Relaxed structures from a DFT study of As on Si's site at the C core of the basal 30° Shockley partial in SiC (P63mc)

They can include metastable forms and reference structures, such as a clean host or a free molecule. Learned potentials proposed many of the starting structures, and made any amorphous part.

The defect in the dipole's cell (AsC448Si447, net moment 1 μB), relaxed in r2SCAN:
896
Lattice="19.1785 -20.1684 -0.681 18.2296 20.1684 0.7312 0 0 12.3107" pbc="T T T"
Si 20.819 -2.199 0.13
C 15.386 -0.33 0.071
As 11.794 0.261 0.088
C 17.266 -17.956 0.193
Si 20.831 -17.332 0.197
C 20.897 -5.352 0.24
Si 19.106 -4.729 0.226
C 19.053 -2.833 0.153
C 24.432 -2.799 0.183
Si 15.487 -2.223 0.184
Si 26.208 -2.136 0.196
C 15.55 -15.434 0.286
C 20.884 -15.44 0.25
Si 19.11 -14.808 0.26
C 19.139 -12.912 0.291
C 24.497 -12.922 0.315
Si 15.583 -12.288 0.324
Si 20.923 -12.288 0.292
C 15.591 -10.403 0.323
C 20.931 -10.397 0.302
Si 17.368 -9.772 0.301
Si 22.712 -9.761 0.323
C 17.361 -7.878 0.282
C 22.705 -7.86 0.317
Si 15.581 -7.261 0.296
Si 20.918 -7.243 0.282
C 15.561 -5.375 0.267
Si 13.779 -4.76 0.306
Si 24.473 -4.695 0.277
C 13.735 -2.862 0.262
C 13.804 -12.903 0.363
C 10.256 -10.39 0.426
C 26.286 -10.401 0.385
Si 12.035 -9.773 0.374
C 12.032 -7.89 0.354
Si 10.253 -7.279 0.415
Si 26.284 -7.21 0.392
C 10.25 -5.405 0.424
C 26.28 -5.298 0.358
Si 10.233 -2.315 0.429
C 10.195 -0.512 0.385
Si 28.069 -9.767 0.451
C 28.065 -7.854 0.477
Si 8.475 -4.781 0.506
Si 29.894 -4.698 0.543
C 31.672 -5.35 0.597
C 8.475 -2.907 0.563
C 29.938 -2.801 0.604
C 3.22 -2.842 0.668
Si 5 -2.218 0.654
Si 31.752 -2.191 0.69
C 5.077 -0.323 0.75
Si 8.624 0.267 0.723
C 31.877 -0.296 0.837
Si 3.325 0.313 0.777
Si 35.418 0.322 0.839
Si 30.14 0.345 0.91
C 3.421 2.205 0.876
Si 7.03 2.801 0.947
C 8.818 2.14 1.009
C 30.2 2.243 1.025
Si 33.737 2.846 0.962
C 7.079 4.695 1
Si 5.295 5.344 0.967
Si 7.108 7.863 1.042
Si 28.479 2.973 1.142
Si 10.692 5.3 1.126
Si 32.015 5.375 1.069
C 10.688 7.213 1.125
C 28.489 4.828 1.163
Si 26.709 5.422 1.24
C 26.707 7.299 1.231
Si 12.471 7.855 1.205
Si 28.486 7.906 1.172
C 12.463 9.755 1.216
Si 24.926 10.402 1.228
C 24.928 12.283 1.224
Si 12.471 12.924 1.248
C 24.998 2.253 1.314
C 12.496 4.689 1.257
C 23.182 4.754 1.321
Si 16.078 5.352 1.325
Si 21.404 5.374 1.341
C 16.052 7.247 1.282
C 21.383 7.266 1.309
Si 17.828 7.878 1.303
Si 23.153 7.899 1.284
C 17.817 9.766 1.292
C 23.149 9.778 1.266
Si 14.247 10.391 1.261
Si 19.596 10.401 1.293
C 14.252 12.292 1.282
C 19.602 12.294 1.301
Si 17.826 12.917 1.309
Si 23.158 12.912 1.271
C 17.851 14.806 1.341
C 23.174 14.795 1.303
Si 16.08 15.439 1.34
Si 21.41 15.434 1.339
Si 25.074 0.354 1.435
C 14.345 2.19 1.419
C 19.707 2.217 1.425
Si 12.532 2.802 1.369
Si 17.92 2.838 1.423
Si 23.224 2.866 1.37
C 17.865 4.727 1.355
C 16.13 17.335 1.401
Si 17.92 17.965 1.419
C 23.343 -0.296 1.524
Si 19.808 0.321 1.529
C 17.998 19.86 1.498
C 18.059 -0.321 1.566
Si 14.499 0.3 1.608
C 19.927 -17.958 1.722
Si 18.163 -17.328 1.74
C 16.394 -2.846 1.723
C 21.731 -2.822 1.691
Si 18.151 -2.21 1.679
Si 23.502 -2.18 1.687
C 12.747 -0.366 1.731
C 18.212 -15.438 1.794
Si 16.444 -14.805 1.824
Si 21.786 -14.811 1.799
C 21.815 -12.913 1.829
Si 18.25 -12.289 1.834
C 18.259 -10.401 1.838
Si 20.038 -9.767 1.838
C 14.698 -7.886 1.845
C 20.03 -7.871 1.823
Si 18.248 -7.253 1.814
C 18.226 -5.365 1.777
C 23.582 -5.333 1.818
Si 16.442 -4.741 1.788
Si 21.783 -4.717 1.773
C 27.206 -2.72 1.815
Si 12.84 -2.268 1.812
C 16.469 -12.912 1.854
Si 12.922 -12.275 1.913
Si 23.603 -12.291 1.852
C 12.927 -10.398 1.905
C 23.608 -10.394 1.869
Si 14.703 -9.774 1.866
Si 25.392 -9.758 1.914
C 25.387 -7.846 1.92
Si 12.918 -7.275 1.882
Si 23.597 -7.229 1.86
C 12.905 -5.394 1.865
Si 27.19 -4.653 1.903
Si 9.363 -9.773 1.974
C 9.361 -7.897 1.96
Si 7.587 -7.276 2.024
Si 28.964 -7.223 2.034
Si 11.125 -4.783 1.957
C 11.096 -2.893 1.983
C 7.593 -5.402 2.051
C 28.974 -5.317 2.051
Si 5.834 -4.748 2.111
Si 7.643 -2.248 2.138
Si 29.051 -2.159 2.144
Si 32.58 -4.721 2.16
C 5.863 -2.857 2.175
C 32.63 -2.824 2.228
Si 2.346 -2.207 2.219
Si 34.429 -2.2 2.267
C 7.741 -0.355 2.258
C 2.417 -0.312 2.296
Si 0.664 0.32 2.317
Si 5.984 0.294 2.306
Si 27.634 0.551 2.347
C 34.517 -0.305 2.367
Si 32.76 0.33 2.403
Si 4.332 2.826 2.436
C 29.272 -0.293 2.455
C 6.106 2.185 2.454
C 32.842 2.22 2.496
C 4.386 4.719 2.491
Si 9.767 2.732 2.624
Si 31.09 2.862 2.566
C 9.788 4.65 2.63
C 31.123 4.751 2.614
Si 7.995 5.313 2.563
C 8.005 7.225 2.586
C 27.619 2.37 2.705
Si 29.368 5.419 2.694
C 29.375 7.296 2.703
Si 9.79 7.851 2.654
C 9.786 9.757 2.68
Si 11.568 10.394 2.745
Si 25.851 2.919 2.824
C 25.826 4.792 2.797
Si 13.396 5.334 2.8
Si 24.053 5.398 2.844
C 13.375 7.233 2.759
C 18.72 7.257 2.849
C 24.042 7.283 2.82
Si 15.154 7.868 2.809
Si 20.493 7.886 2.845
Si 25.816 7.905 2.777
C 15.143 9.76 2.806
C 20.485 9.772 2.83
C 25.814 9.778 2.759
Si 16.925 10.396 2.829
Si 22.261 10.405 2.81
C 11.568 12.301 2.772
C 16.93 12.292 2.843
C 22.267 12.292 2.812
Si 15.151 12.916 2.831
Si 20.494 12.917 2.84
C 11.602 2.13 2.885
C 22.357 2.231 2.928
Si 15.245 2.827 2.948
Si 20.579 2.849 2.949
C 15.192 4.716 2.865
C 20.527 4.737 2.891
Si 18.746 5.363 2.887
C 15.176 14.808 2.863
C 20.515 14.803 2.872
Si 18.748 15.437 2.889
C 18.792 17.331 2.948
C 26.054 -0.246 2.989
Si 22.448 0.336 3.043
C 17.043 2.207 2.972
C 15.43 -0.336 3.133
C 20.702 -0.311 3.087
Si 17.167 0.312 3.089
C 19.053 -2.834 3.233
Si 20.817 -2.198 3.209
C 17.266 -17.956 3.27
Si 20.828 -17.33 3.275
C 20.882 -15.439 3.328
Si 19.109 -14.808 3.338
C 15.57 -5.38 3.343
C 20.897 -5.353 3.319
Si 19.106 -4.729 3.304
C 13.76 -2.876 3.331
C 24.448 -2.786 3.26
Si 15.505 -2.226 3.255
Si 26.236 -2.117 3.28
Si 11.777 0.247 3.285
C 15.55 -15.433 3.363
C 13.805 -12.904 3.441
C 19.138 -12.912 3.368
C 24.497 -12.921 3.393
Si 15.584 -12.289 3.401
Si 20.922 -12.288 3.369
C 15.592 -10.405 3.399
C 20.93 -10.397 3.38
Si 17.369 -9.773 3.378
Si 22.712 -9.762 3.401
C 12.033 -7.897 3.432
C 17.364 -7.881 3.359
C 22.705 -7.861 3.395
Si 15.585 -7.265 3.374
Si 20.918 -7.244 3.361
C 26.282 -5.298 3.434
Si 13.79 -4.769 3.382
Si 24.479 -4.689 3.354
C 10.255 -10.39 3.504
C 26.286 -10.402 3.462
Si 12.036 -9.777 3.451
Si 28.069 -9.767 3.529
Si 10.25 -7.295 3.488
Si 26.284 -7.21 3.468
C 10.245 -5.43 3.497
C 28.066 -7.854 3.554
Si 8.475 -4.792 3.588
Si 29.892 -4.699 3.626
Si 10.233 -2.328 3.597
C 31.671 -5.35 3.675
C 8.473 -2.917 3.653
C 3.212 -2.844 3.744
C 29.934 -2.803 3.694
Si 4.989 -2.219 3.73
Si 31.747 -2.186 3.775
C 5.054 -0.324 3.814
Si 3.311 0.314 3.846
C 31.858 -0.293 3.934
Si 8.575 0.259 3.862
Si 35.419 0.322 3.916
Si 30.1 0.353 4.005
C 3.417 2.206 3.954
Si 7.027 2.804 4.029
Si 33.736 2.847 4.039
Si 5.294 5.346 4.045
C 8.806 2.138 4.093
C 30.203 2.241 4.109
C 7.078 4.698 4.079
Si 32.016 5.375 4.146
Si 7.108 7.862 4.12
C 10.211 -0.512 4.154
Si 28.473 2.929 4.228
C 28.484 4.804 4.244
Si 10.697 5.299 4.199
C 10.69 7.214 4.201
Si 28.485 7.907 4.25
C 12.502 4.688 4.325
Si 26.711 5.416 4.318
C 26.708 7.295 4.309
Si 12.471 7.856 4.282
C 12.464 9.755 4.293
C 23.148 9.777 4.343
Si 14.248 10.391 4.339
Si 24.925 10.401 4.305
C 24.927 12.282 4.302
Si 12.471 12.924 4.326
Si 23.157 12.91 4.348
C 24.998 2.262 4.389
Si 12.538 2.794 4.417
Si 23.224 2.867 4.445
C 17.866 4.727 4.434
C 23.181 4.755 4.398
Si 16.078 5.352 4.403
Si 21.404 5.375 4.418
C 16.052 7.247 4.36
C 21.383 7.266 4.386
Si 17.828 7.878 4.381
Si 23.153 7.898 4.361
C 17.817 9.766 4.37
Si 19.596 10.401 4.37
C 14.252 12.292 4.36
C 19.602 12.293 4.379
Si 17.827 12.916 4.387
C 17.851 14.805 4.419
C 23.171 14.793 4.378
Si 16.08 15.439 4.417
Si 21.407 15.433 4.416
Si 25.113 0.371 4.497
C 14.361 2.19 4.487
C 19.708 2.217 4.504
Si 17.921 2.838 4.502
C 16.13 17.334 4.478
Si 17.919 17.965 4.497
C 23.363 -0.288 4.585
Si 19.807 0.321 4.611
C 17.998 19.86 4.576
C 12.853 -0.373 4.724
C 18.058 -0.32 4.651
Si 14.545 0.295 4.651
C 19.926 -17.958 4.801
Si 18.162 -17.328 4.818
Si 21.785 -4.716 4.85
C 16.396 -2.846 4.804
C 21.734 -2.819 4.767
Si 18.152 -2.21 4.76
Si 23.506 -2.173 4.76
C 18.212 -15.438 4.872
Si 16.443 -14.805 4.902
Si 21.785 -14.81 4.877
C 16.468 -12.912 4.932
C 21.814 -12.912 4.907
Si 18.249 -12.289 4.912
Si 23.603 -12.292 4.93
C 18.259 -10.402 4.917
C 23.608 -10.395 4.947
Si 14.707 -9.779 4.943
Si 20.037 -9.768 4.916
C 14.707 -7.896 4.922
C 20.03 -7.872 4.901
Si 18.248 -7.254 4.893
Si 23.597 -7.229 4.936
C 12.93 -5.425 4.94
C 18.227 -5.365 4.855
C 23.583 -5.334 4.892
Si 16.443 -4.741 4.867
C 27.197 -2.73 4.896
Si 12.877 -2.269 4.872
Si 12.923 -12.275 4.99
C 12.928 -10.399 4.983
Si 25.392 -9.758 4.992
C 9.361 -7.898 5.04
C 25.387 -7.846 4.997
Si 12.93 -7.292 4.959
Si 11.154 -4.845 5.016
Si 27.188 -4.657 4.981
C 11.171 -3.015 5.018
Si 9.363 -9.774 5.053
Si 7.587 -7.278 5.103
Si 28.964 -7.224 5.112
C 7.589 -5.405 5.129
C 28.972 -5.321 5.13
Si 5.827 -4.754 5.187
Si 32.582 -4.723 5.237
C 5.84 -2.868 5.249
Si 7.602 -2.25 5.21
Si 29.021 -2.147 5.223
C 32.635 -2.827 5.304
Si 2.346 -2.207 5.298
Si 34.432 -2.2 5.344
C 7.609 -0.357 5.319
C 2.42 -0.312 5.377
C 34.524 -0.306 5.442
Si 0.664 0.319 5.397
Si 5.92 0.302 5.381
C 29.16 -0.262 5.516
Si 32.772 0.331 5.472
C 6.095 2.189 5.532
Si 4.327 2.833 5.514
C 32.846 2.221 5.574
Si 31.094 2.864 5.64
C 4.384 4.723 5.568
Si 8 5.311 5.639
Si 9.795 2.736 5.689
C 9.796 4.652 5.704
C 31.125 4.752 5.691
C 8.007 7.223 5.664
Si 9.791 7.851 5.731
C 27.59 2.373 5.778
Si 29.37 5.421 5.763
C 13.374 7.232 5.836
C 29.376 7.297 5.777
C 9.786 9.757 5.757
C 25.814 9.778 5.836
Si 11.568 10.394 5.823
C 11.568 12.301 5.85
C 10.247 -0.521 5.91
C 11.641 2.153 5.944
Si 25.836 2.93 5.899
C 15.191 4.715 5.943
C 25.82 4.799 5.877
Si 13.395 5.331 5.874
Si 24.05 5.402 5.922
C 18.72 7.256 5.927
C 24.04 7.285 5.898
Si 15.153 7.868 5.887
Si 20.493 7.886 5.923
Si 25.816 7.904 5.854
C 15.143 9.76 5.884
C 20.485 9.772 5.908
Si 16.925 10.396 5.907
Si 22.261 10.404 5.888
C 16.931 12.292 5.921
C 22.267 12.292 5.891
Si 15.152 12.916 5.909
Si 20.494 12.917 5.918
C 15.177 14.807 5.941
C 25.947 -0.284 6.046
C 22.361 2.231 6.006
Si 15.243 2.826 6.022
Si 20.58 2.849 6.028
C 20.528 4.737 5.969
Si 18.747 5.362 5.965
C 20.515 14.803 5.951
Si 18.747 15.437 5.968
C 18.792 17.331 6.026
Si 22.459 0.337 6.113
Si 27.589 0.555 6.141
C 17.041 2.207 6.051
C 15.418 -0.332 6.221
C 20.71 -0.31 6.165
Si 11.879 0.26 6.174
Si 17.16 0.312 6.175
C 17.265 -17.956 6.349
C 19.055 -2.833 6.312
C 24.431 -2.799 6.339
Si 15.502 -2.222 6.337
Si 20.82 -2.198 6.287
Si 20.829 -17.33 6.353
C 15.549 -15.434 6.441
C 20.883 -15.44 6.406
Si 19.11 -14.808 6.416
C 19.138 -12.912 6.446
Si 20.923 -12.289 6.447
C 17.364 -7.88 6.438
Si 20.919 -7.244 6.438
C 15.568 -5.379 6.422
C 20.898 -5.353 6.396
Si 19.107 -4.729 6.382
Si 24.473 -4.695 6.433
C 13.757 -2.871 6.415
Si 26.208 -2.136 6.351
C 13.804 -12.904 6.52
C 24.5 -12.925 6.47
Si 15.583 -12.289 6.48
C 15.592 -10.405 6.479
C 20.931 -10.397 6.458
C 26.286 -10.402 6.54
Si 12.036 -9.777 6.53
Si 17.369 -9.773 6.457
Si 22.713 -9.762 6.479
C 12.033 -7.897 6.51
C 22.706 -7.86 6.472
Si 15.585 -7.264 6.452
Si 26.284 -7.21 6.547
C 26.28 -5.298 6.513
Si 13.789 -4.764 6.459
Si 10.257 -2.329 6.492
C 10.256 -10.392 6.583
Si 28.069 -9.767 6.606
C 28.065 -7.855 6.632
Si 10.251 -7.292 6.57
C 10.248 -5.426 6.571
Si 8.48 -4.785 6.655
Si 29.894 -4.698 6.699
C 8.488 -2.906 6.699
C 31.672 -5.35 6.752
C 3.213 -2.844 6.824
C 29.938 -2.801 6.759
Si 4.99 -2.219 6.811
Si 31.752 -2.191 6.846
Si 8.662 0.237 6.775
C 5.051 -0.325 6.908
Si 3.311 0.314 6.936
C 31.878 -0.296 6.993
Si 35.416 0.322 6.996
C 3.417 2.205 7.033
Si 30.141 0.345 7.066
Si 7.046 2.785 7.099
Si 33.736 2.846 7.118
Si 5.3 5.339 7.122
C 8.848 2.112 7.152
C 30.2 2.243 7.181
C 7.088 4.685 7.154
Si 32.015 5.375 7.225
Si 7.109 7.861 7.197
Si 28.479 2.972 7.297
C 28.489 4.828 7.318
Si 10.697 5.299 7.276
C 10.689 7.214 7.279
Si 28.486 7.905 7.328
C 12.501 4.692 7.405
Si 26.709 5.421 7.396
C 16.051 7.247 7.438
C 26.707 7.298 7.387
Si 12.471 7.855 7.36
Si 23.153 7.898 7.44
C 12.464 9.754 7.371
C 17.817 9.766 7.448
C 23.148 9.777 7.422
Si 14.248 10.391 7.417
Si 19.596 10.4 7.448
Si 24.925 10.4 7.384
C 14.252 12.292 7.438
C 24.927 12.281 7.38
Si 12.471 12.924 7.404
Si 23.157 12.91 7.427
C 24.998 2.253 7.47
Si 12.536 2.8 7.487
Si 23.224 2.866 7.526
C 17.865 4.727 7.512
C 23.181 4.754 7.477
Si 16.077 5.351 7.48
Si 21.404 5.374 7.497
C 21.383 7.266 7.464
Si 17.827 7.878 7.459
C 19.602 12.293 7.457
Si 17.826 12.916 7.465
C 17.851 14.805 7.497
C 23.171 14.792 7.459
Si 16.079 15.439 7.496
Si 21.407 15.432 7.495
Si 25.074 0.354 7.592
C 14.351 2.193 7.566
C 19.707 2.217 7.582
Si 17.919 2.838 7.579
C 16.129 17.334 7.557
Si 17.919 17.965 7.576
C 18.058 -0.32 7.729
C 23.343 -0.296 7.681
Si 14.484 0.299 7.723
Si 19.808 0.321 7.689
C 17.996 19.86 7.656
C 21.731 -2.822 7.849
Si 18.151 -2.21 7.838
Si 23.502 -2.181 7.843
C 12.733 -0.356 7.78
C 19.926 -17.958 7.878
Si 18.163 -17.328 7.896
C 18.212 -15.438 7.95
C 18.226 -5.364 7.933
Si 16.442 -4.74 7.944
Si 21.783 -4.717 7.929
C 16.394 -2.845 7.884
Si 12.84 -2.245 7.936
Si 16.444 -14.805 7.98
Si 21.789 -14.813 7.954
C 16.469 -12.912 8.01
C 21.816 -12.914 7.984
Si 18.25 -12.289 7.99
Si 23.604 -12.293 8.007
C 18.259 -10.401 7.995
C 23.608 -10.395 8.024
Si 14.703 -9.774 8.021
Si 20.037 -9.767 7.993
C 14.698 -7.885 8
C 20.03 -7.871 7.979
Si 12.918 -7.273 8.035
Si 18.248 -7.253 7.97
Si 23.597 -7.229 8.016
C 12.906 -5.393 8.015
C 23.582 -5.333 7.974
C 27.206 -2.72 7.971
Si 12.922 -12.275 8.069
C 12.927 -10.398 8.062
Si 9.363 -9.773 8.131
Si 25.392 -9.759 8.069
C 9.362 -7.896 8.119
C 25.387 -7.847 8.075
Si 11.127 -4.779 8.083
Si 27.19 -4.653 8.058
C 11.1 -2.888 8.069
Si 7.588 -7.274 8.179
Si 28.964 -7.223 8.189
C 7.596 -5.399 8.203
C 28.974 -5.317 8.206
Si 5.836 -4.748 8.263
Si 32.58 -4.721 8.316
C 5.867 -2.858 8.321
Si 7.65 -2.25 8.277
Si 29.051 -2.159 8.299
C 32.63 -2.825 8.384
Si 2.346 -2.207 8.377
Si 34.429 -2.2 8.424
C 7.764 -0.36 8.354
Si 6 0.29 8.436
C 2.416 -0.312 8.457
C 34.517 -0.305 8.523
Si 0.663 0.32 8.476
Si 27.635 0.551 8.502
C 29.273 -0.293 8.61
Si 32.759 0.33 8.558
C 6.116 2.179 8.604
Si 4.338 2.823 8.588
C 4.39 4.716 8.645
C 32.842 2.22 8.652
Si 31.09 2.862 8.722
Si 7.999 5.31 8.716
C 8.006 7.223 8.741
Si 9.785 2.728 8.769
C 9.792 4.648 8.781
C 31.123 4.751 8.77
Si 29.368 5.419 8.85
Si 9.79 7.851 8.808
C 9.786 9.756 8.835
C 27.619 2.37 8.86
C 13.374 7.232 8.915
C 29.375 7.296 8.859
Si 25.817 7.905 8.932
C 25.814 9.779 8.915
Si 11.568 10.393 8.901
C 11.568 12.301 8.927
C 11.629 2.161 9.023
Si 25.851 2.919 8.98
C 15.189 4.714 9.021
C 20.527 4.737 9.047
C 25.826 4.792 8.953
Si 13.394 5.332 8.951
Si 18.745 5.362 9.043
Si 24.054 5.399 8.999
C 18.72 7.256 9.004
C 24.042 7.283 8.976
Si 15.153 7.868 8.965
Si 20.493 7.886 9.001
C 15.143 9.76 8.962
C 20.485 9.772 8.985
Si 16.924 10.396 8.984
Si 22.261 10.405 8.966
C 16.93 12.292 8.999
C 22.266 12.292 8.969
Si 15.151 12.916 8.987
Si 20.494 12.917 8.996
C 15.176 14.808 9.019
C 20.515 14.803 9.029
Si 18.748 15.437 9.046
C 26.054 -0.246 9.145
C 17.037 2.206 9.128
C 22.356 2.231 9.084
Si 15.24 2.824 9.097
Si 20.577 2.849 9.106
C 18.793 17.331 9.104
C 20.7 -0.311 9.246
Si 17.146 0.311 9.244
Si 22.447 0.336 9.2
C 15.392 -0.333 9.285
Si 11.807 0.28 9.276
C 17.266 -17.956 9.426
Si 20.833 -17.332 9.429
C 19.051 -2.833 9.391
C 24.448 -2.786 9.415
Si 15.489 -2.223 9.409
Si 20.816 -2.198 9.366
Si 26.236 -2.117 9.435
C 15.55 -15.434 9.518
C 20.885 -15.441 9.483
Si 19.111 -14.809 9.493
C 19.139 -12.913 9.524
C 24.498 -12.923 9.548
Si 20.923 -12.289 9.524
C 20.931 -10.397 9.535
Si 17.368 -9.771 9.534
C 17.361 -7.878 9.515
Si 15.581 -7.261 9.529
Si 20.918 -7.244 9.516
C 15.562 -5.374 9.498
C 20.896 -5.353 9.475
Si 13.78 -4.758 9.534
Si 19.105 -4.729 9.461
Si 24.479 -4.689 9.51
C 13.737 -2.863 9.48
C 13.805 -12.903 9.597
Si 15.583 -12.288 9.557
C 15.591 -10.403 9.555
C 26.286 -10.402 9.617
Si 12.035 -9.773 9.607
Si 22.712 -9.762 9.556
C 12.032 -7.89 9.587
C 22.705 -7.861 9.55
Si 10.253 -7.279 9.642
Si 26.284 -7.21 9.624
C 10.251 -5.405 9.645
C 26.282 -5.298 9.589
C 10.256 -10.388 9.661
Si 28.069 -9.767 9.684
C 28.066 -7.854 9.709
Si 8.476 -4.781 9.739
Si 10.235 -2.312 9.664
C 10.234 -0.495 9.655
C 31.671 -5.35 9.831
Si 29.892 -4.699 9.781
C 8.477 -2.909 9.796
C 29.934 -2.803 9.849
C 3.221 -2.842 9.898
Si 5.003 -2.219 9.882
Si 31.746 -2.186 9.93
C 5.083 -0.324 9.961
Si 3.329 0.313 9.999
Si 8.634 0.258 9.98
C 31.858 -0.293 10.089
Si 35.419 0.322 10.073
C 3.424 2.204 10.107
Si 30.1 0.353 10.161
C 8.823 2.138 10.242
Si 7.036 2.798 10.18
Si 33.737 2.847 10.194
C 7.081 4.694 10.232
Si 5.297 5.343 10.2
C 30.203 2.241 10.265
Si 32.016 5.375 10.302
Si 7.109 7.862 10.274
Si 28.473 2.929 10.384
C 28.484 4.804 10.4
Si 10.693 5.299 10.352
C 10.688 7.213 10.357
Si 12.471 7.854 10.438
Si 28.486 7.908 10.406
C 12.463 9.754 10.449
C 24.997 2.263 10.544
C 12.499 4.691 10.486
Si 26.711 5.417 10.474
C 16.051 7.246 10.516
C 21.383 7.266 10.542
C 26.708 7.296 10.465
Si 17.827 7.877 10.536
Si 23.153 7.899 10.517
C 17.817 9.766 10.525
C 23.149 9.778 10.499
Si 14.247 10.391 10.494
Si 19.596 10.4 10.526
Si 24.926 10.403 10.461
C 14.252 12.291 10.515
C 19.602 12.293 10.534
C 24.929 12.284 10.457
Si 12.471 12.924 10.481
Si 17.826 12.916 10.543
Si 23.158 12.912 10.503
C 23.174 14.795 10.534
C 14.35 2.191 10.647
Si 12.541 2.804 10.554
Si 23.224 2.867 10.601
C 17.863 4.726 10.59
C 23.181 4.755 10.553
Si 16.076 5.35 10.558
Si 21.404 5.375 10.574
C 17.851 14.805 10.575
Si 16.08 15.439 10.573
Si 21.41 15.434 10.571
C 16.13 17.334 10.634
C 23.363 -0.288 10.74
Si 25.113 0.371 10.652
C 19.703 2.216 10.66
Si 17.916 2.837 10.657
Si 17.92 17.965 10.653
C 17.998 19.86 10.733
C 18.042 -0.32 10.805
Si 14.511 0.301 10.81
Si 19.798 0.321 10.766
C 21.735 -2.819 10.922
Si 18.144 -2.21 10.915
Si 23.506 -2.173 10.915
C 12.777 -0.371 10.854
C 19.929 -17.959 10.955
Si 18.164 -17.329 10.973
C 18.213 -15.439 11.027
Si 21.787 -14.811 11.032
Si 18.245 -7.252 11.048
C 18.222 -5.363 11.011
C 23.583 -5.334 11.048
Si 16.436 -4.738 11.022
Si 21.785 -4.716 11.005
C 16.382 -2.842 10.96
Si 12.845 -2.272 11.022
Si 16.444 -14.805 11.057
C 16.469 -12.912 11.087
C 21.815 -12.913 11.062
Si 12.923 -12.273 11.146
Si 18.25 -12.289 11.067
Si 23.603 -12.292 11.085
C 12.927 -10.395 11.138
C 18.258 -10.401 11.072
C 23.608 -10.394 11.102
Si 14.704 -9.774 11.099
Si 20.037 -9.767 11.071
Si 25.392 -9.758 11.147
C 14.7 -7.888 11.078
C 20.029 -7.871 11.057
Si 12.922 -7.277 11.114
Si 23.597 -7.229 11.092
C 12.914 -5.402 11.095
Si 27.188 -4.657 11.137
C 27.197 -2.731 11.052
Si 9.365 -9.768 11.208
C 9.365 -7.887 11.195
C 25.387 -7.846 11.152
Si 11.137 -4.799 11.174
C 11.122 -2.939 11.181
Si 7.588 -7.273 11.258
Si 28.964 -7.224 11.267
C 7.593 -5.4 11.284
C 28.972 -5.321 11.285
Si 5.833 -4.748 11.342
Si 32.582 -4.723 11.392
C 5.858 -2.86 11.404
Si 7.629 -2.24 11.365
Si 29.021 -2.147 11.378
C 32.635 -2.827 11.459
Si 2.353 -2.207 11.453
Si 34.432 -2.2 11.5
C 2.432 -0.312 11.53
C 7.678 -0.349 11.473
Si 5.96 0.299 11.527
C 34.524 -0.306 11.597
Si 0.671 0.319 11.552
Si 32.771 0.331 11.627
C 29.16 -0.262 11.671
C 6.103 2.189 11.684
C 32.846 2.221 11.729
Si 4.332 2.829 11.667
C 4.386 4.721 11.723
Si 9.755 2.745 11.846
Si 31.094 2.864 11.796
C 31.125 4.752 11.846
Si 7.994 5.314 11.795
C 8.005 7.225 11.819
C 27.59 2.373 11.933
C 9.791 4.655 11.861
Si 29.37 5.422 11.918
C 29.376 7.298 11.933
Si 9.79 7.851 11.887
C 9.786 9.756 11.913
C 25.821 4.799 12.032
Si 13.393 5.33 12.034
C 13.372 7.23 11.994
Si 15.153 7.867 12.043
Si 25.817 7.907 12.009
C 15.142 9.759 12.039
C 25.816 9.781 11.992
Si 11.568 10.394 11.978
Si 22.262 10.405 12.043
C 11.568 12.301 12.005
C 22.267 12.294 12.046
C 11.622 2.197 12.113
Si 25.837 2.93 12.054
C 15.188 4.714 12.1
C 20.528 4.737 12.124
Si 18.746 5.362 12.12
Si 24.051 5.402 12.077
C 18.721 7.256 12.082
C 24.041 7.286 12.053
Si 20.494 7.886 12.078
C 20.485 9.772 12.063
Si 16.924 10.395 12.062
C 16.93 12.291 12.076
Si 15.152 12.916 12.064
Si 20.495 12.917 12.074
C 15.177 14.807 12.096
C 20.517 14.804 12.106
Si 18.749 15.438 12.123
C 25.947 -0.284 12.201
C 17.034 2.207 12.208
C 22.36 2.231 12.161
Si 15.236 2.826 12.182
Si 20.579 2.848 12.182
C 18.796 17.332 12.181
C 20.708 -0.311 12.317
Si 17.144 0.312 12.33
Si 22.458 0.336 12.267
Si 27.589 0.555 12.296
